Relaxed crystal structures

NiFe3O6 (Pc), relaxed in r2SCAN+U:
{"group": "Pc", "cell": {"a": 8.582, "b": 5.072, "c": 5.388, "beta": 122.3}, "sites": [["Ni", "2a", 0.351, 0.7518, 0.053], ["Fe", "2a", 0.8586, 0.2488, 0.0842], ["Fe", "2a", 0.6484, 0.7434, 0.9526], ["Fe", "2a", 0.1568, 0.2538, 0.9491], ["O", "2a", 0.1098, 0.8988, 0.7772], ["O", "2a", 0.2554, 0.4352, 0.7442], ["O", "2a", 0.4075, 0.8966, 0.7811], ["O", "2a", 0.5959, 0.3974, 0.7624], ["O", "2a", 0.7588, 0.9441, 0.777], ["O", "2a", 0.9075, 0.403, 0.7668]]}
